Relaxed structures: P-6m2 NbN(10-11) on Pm-3m HoMg(100)

5 cells of NbN(10-11) on 4 of HoMg(100), with [10-1-2] along [010]; the film is strained by +2.1% and −2.1% in the plane and +0.1% along its normal. The learned potential PET-MAD placed the film on the substrate, for up to three pairs of terminations. DFT then relaxed up to 6 Å on each side of the interface, with the rest of the substrate held and the rest of the film rigid, and the same atoms of each slab alone.

The interface (16 Ho, 16 Mg, 35 N and 35 Nb atoms), relaxed in r2SCAN+rVV10:
102
Lattice="-7.5273 0 0 -3.7637 -7.5273 0 0 0 40.32" pbc="T T F"
Mg -9.409 -5.646 6.538
Mg -5.646 -5.646 6.538
Mg -5.646 -1.882 6.538
Mg -1.882 -1.882 6.538
Ho -7.529 -3.764 8.512
Ho -3.766 -3.764 8.512
Ho -3.766 0 8.512
Ho -0.002 0 8.512
Mg -9.408 -5.646 10.439
Mg -5.644 -5.646 10.439
Mg -5.644 -1.882 10.439
Mg -1.881 -1.882 10.439
Ho -7.527 -3.764 12.331
Ho -3.764 -3.764 12.331
Ho -3.764 0 12.331
Ho 0 0 12.331
Mg -9.409 -5.646 14.213
Mg -5.646 -5.646 14.213
Mg -5.646 -1.882 14.213
Mg -1.882 -1.882 14.213
Ho -7.509 -7.524 16.125
Ho -7.513 -3.811 16.14
Ho -3.756 -3.702 16.142
Ho -7.527 -0.011 16.087
Mg -9.502 -5.681 18.047
Mg -5.508 -5.649 18.015
Mg -1.78 -1.887 18.059
Mg -5.713 -1.828 18.069
Ho -7.385 -7.487 19.81
Ho -7.455 -3.951 19.877
Ho -3.76 -3.596 19.922
Ho -0.116 -0.001 20.083
Nb -5.783 -5.833 21.992
Nb -2.005 -1.497 22.003
Nb -9.38 -7.365 22.127
Nb -9.44 -4.515 22.104
Nb -5.711 -2.74 22.071
N -3.613 -5.939 22.303
N -7.327 -4.313 22.345
N -3.586 -2.964 22.346
N -7.369 -1.314 22.322
N -7.289 -7.42 22.355
Nb -4.075 -7.397 23.891
Nb -4.067 -4.403 23.91
Nb -7.821 -2.865 23.92
Nb -4.035 -1.392 23.946
Nb -7.793 -5.886 23.954
N -9.418 -7.402 24.288
N -5.663 -5.892 24.255
N -9.424 -4.389 24.281
N -5.659 -2.881 24.273
N -1.898 -1.382 24.259
Nb -6.164 -7.401 25.851
Nb -9.935 -5.896 25.851
Nb -6.167 -4.386 25.852
Nb -2.405 -2.886 25.852
Nb -6.171 -1.375 25.852
N -4.008 -7.399 26.163
N -7.766 -5.894 26.178
N -4.008 -4.392 26.165
N -7.77 -2.88 26.169
N -4.004 -1.381 26.176
Nb -8.283 -7.4 27.757
Nb -4.519 -5.894 27.757
Nb -8.283 -4.389 27.757
Nb -4.519 -2.883 27.757
Nb -0.756 -1.378 27.757
N -6.117 -7.399 28.083
N -9.881 -5.894 28.083
N -6.117 -4.388 28.083
N -2.354 -2.883 28.083
N -6.117 -1.377 28.083
Nb -10.395 -7.401 29.663
Nb -6.631 -5.896 29.663
Nb -2.867 -4.39 29.663
Nb -6.631 -2.885 29.663
Nb -2.867 -1.379 29.663
N -8.227 -7.4 29.984
N -4.463 -5.895 29.984
N -8.227 -4.389 29.984
N -4.463 -2.884 29.984
N -0.699 -1.378 29.984
Nb -4.968 -7.401 31.591
Nb -8.732 -5.896 31.591
Nb -4.968 -4.39 31.591
Nb -8.732 -2.885 31.591
Nb -4.968 -1.379 31.591
N -10.342 -7.402 31.896
N -6.578 -5.897 31.896
N -2.815 -4.391 31.896
N -6.578 -2.886 31.896
N -2.815 -1.381 31.896
Nb -7.14 -7.403 33.474
Nb -3.376 -5.898 33.474
Nb -7.14 -4.392 33.474
Nb -3.376 -2.887 33.474
Nb -7.14 -1.382 33.474
N -4.825 -7.401 33.724
N -8.589 -5.895 33.724
N -4.825 -4.39 33.724
N -8.589 -2.885 33.724
N -4.825 -1.379 33.724

The strained slab of P-6m2 NbN(10-11) alone (35 N and 35 Nb atoms), relaxed in r2SCAN+rVV10:
70
Lattice="-7.5273 0 0 -3.7637 -7.5273 0 0 0 25.6" pbc="T T F"
Nb -9.416 -7.395 6.96
Nb -5.652 -5.89 6.96
Nb -9.416 -4.384 6.96
Nb -5.652 -2.879 6.96
Nb -1.888 -1.373 6.96
N -7.314 -7.396 7.291
N -3.55 -5.891 7.291
N -7.314 -4.386 7.291
N -3.55 -2.88 7.291
N -7.314 -1.375 7.291
Nb -4.025 -7.396 8.822
Nb -7.789 -5.891 8.822
Nb -4.025 -4.385 8.822
Nb -7.789 -2.88 8.822
Nb -4.025 -1.374 8.822
N -9.4 -7.396 9.133
N -5.636 -5.89 9.133
N -9.4 -4.385 9.133
N -5.636 -2.879 9.133
N -1.873 -1.374 9.133
Nb -6.132 -7.396 10.741
Nb -9.896 -5.891 10.741
Nb -6.132 -4.385 10.741
Nb -2.369 -2.88 10.741
Nb -6.132 -1.374 10.741
N -3.974 -7.396 11.059
N -7.738 -5.891 11.059
N -3.974 -4.385 11.059
N -7.738 -2.88 11.059
N -3.974 -1.374 11.059
Nb -8.251 -7.396 12.645
Nb -4.488 -5.89 12.645
Nb -8.251 -4.385 12.645
Nb -4.488 -2.879 12.645
Nb -0.724 -1.374 12.645
N -6.086 -7.395 12.971
N -9.849 -5.89 12.971
N -6.086 -4.384 12.971
N -2.322 -2.879 12.971
N -6.086 -1.373 12.971
Nb -10.363 -7.397 14.552
Nb -6.599 -5.892 14.552
Nb -2.836 -4.386 14.552
Nb -6.599 -2.881 14.552
Nb -2.836 -1.375 14.552
N -8.195 -7.396 14.872
N -4.431 -5.891 14.872
N -8.195 -4.385 14.872
N -4.431 -2.88 14.872
N -8.195 -1.374 14.872
Nb -4.937 -7.397 16.48
Nb -8.7 -5.892 16.48
Nb -4.937 -4.386 16.48
Nb -8.7 -2.881 16.48
Nb -4.937 -1.375 16.48
N -10.31 -7.398 16.785
N -6.547 -5.893 16.785
N -2.783 -4.387 16.785
N -6.547 -2.882 16.785
N -2.783 -1.377 16.785
Nb -7.108 -7.399 18.362
Nb -3.345 -5.894 18.362
Nb -7.108 -4.388 18.362
Nb -3.344 -2.883 18.362
Nb -7.108 -1.378 18.362
N -4.793 -7.397 18.612
N -8.557 -5.891 18.612
N -4.793 -4.386 18.612
N -8.557 -2.881 18.612
N -4.793 -1.375 18.612

The interface (16 Ho, 16 Mg, 35 N and 35 Nb atoms), relaxed in r2SCAN+rVV10:
102
Lattice="-7.5273 0 0 -3.7637 -7.5273 0 0 0 40.32" pbc="T T F"
Ho -7.53 -7.525 6.786
Ho -3.767 -7.525 6.786
Ho -7.53 -3.761 6.786
Ho -3.767 -3.761 6.786
Mg -9.41 -5.642 8.642
Mg -5.646 -5.642 8.642
Mg -5.646 -1.878 8.642
Mg -1.883 -1.878 8.642
Ho -7.533 -7.525 10.559
Ho -3.769 -7.525 10.559
Ho -7.533 -3.762 10.559
Ho -3.769 -3.762 10.559
Mg -9.409 -5.646 12.478
Mg -5.646 -5.646 12.478
Mg -5.646 -1.882 12.478
Mg -1.882 -1.882 12.478
Ho -7.527 -3.764 14.359
Ho -3.764 -3.764 14.359
Ho -3.764 0 14.359
Ho 0 0 14.359
Mg -5.655 -5.634 16.216
Mg -5.661 -1.891 16.217
Mg -9.386 -5.575 16.257
Mg -1.855 -1.948 16.258
Ho -3.751 -7.446 17.995
Ho -3.756 -0.075 18.011
Ho -7.427 -3.772 18.105
Ho -3.837 -3.75 18.199
Mg -5.704 -5.95 19.894
Mg -9.356 -5.566 19.861
Mg -1.804 -1.937 19.86
Mg -5.735 -1.586 19.891
Nb -7.629 -6.823 21.822
Nb -7.567 -3.729 21.779
Nb -7.625 -0.624 21.819
Nb -3.836 -5.152 21.872
Nb -3.83 -2.288 21.873
N -5.493 -6.681 22.199
N -9.226 -5.258 22.157
N -1.696 -2.198 22.156
N -5.492 -0.766 22.205
N -5.481 -3.721 22.308
Nb -9.713 -6.741 23.726
Nb -5.957 -5.228 23.74
Nb -2.167 -3.725 23.723
Nb -5.958 -2.219 23.74
Nb -2.186 -0.707 23.724
N -7.559 -3.724 24.044
N -7.564 -6.748 24.057
N -3.788 -5.226 24.078
N -3.786 -2.224 24.078
N -7.565 -0.702 24.056
Nb -4.297 -6.735 25.657
Nb -8.065 -5.231 25.653
Nb -4.292 -3.724 25.661
Nb -8.065 -2.216 25.653
Nb -4.297 -0.713 25.657
N -9.663 -6.738 25.97
N -5.903 -5.229 25.973
N -2.131 -3.725 25.971
N -5.903 -2.22 25.973
N -2.135 -0.712 25.969
Nb -6.412 -6.736 27.559
Nb -2.649 -5.23 27.559
Nb -6.412 -3.725 27.559
Nb -2.649 -2.219 27.559
Nb -6.412 -0.714 27.559
N -4.247 -6.735 27.885
N -8.011 -5.23 27.885
N -4.247 -3.724 27.885
N -8.011 -2.219 27.885
N -4.247 -0.713 27.885
Nb -8.524 -6.737 29.466
Nb -4.761 -5.232 29.466
Nb -8.524 -3.726 29.466
Nb -4.76 -2.221 29.466
Nb -0.997 -0.715 29.466
N -6.356 -6.736 29.786
N -10.12 -5.23 29.786
N -6.356 -3.725 29.786
N -2.593 -2.22 29.786
N -6.356 -0.714 29.786
Nb -10.625 -6.737 31.394
Nb -6.862 -5.232 31.394
Nb -3.098 -3.726 31.394
Nb -6.862 -2.221 31.394
Nb -3.098 -0.715 31.394
N -8.472 -6.738 31.699
N -4.708 -5.233 31.699
N -8.471 -3.727 31.699
N -4.708 -2.222 31.699
N -0.944 -0.716 31.699
Nb -5.269 -6.739 33.276
Nb -9.033 -5.234 33.276
Nb -5.269 -3.728 33.276
Nb -1.506 -2.223 33.276
Nb -5.269 -0.717 33.276
N -10.482 -6.737 33.526
N -6.718 -5.231 33.526
N -2.955 -3.726 33.526
N -6.718 -2.22 33.526
N -2.955 -0.715 33.526
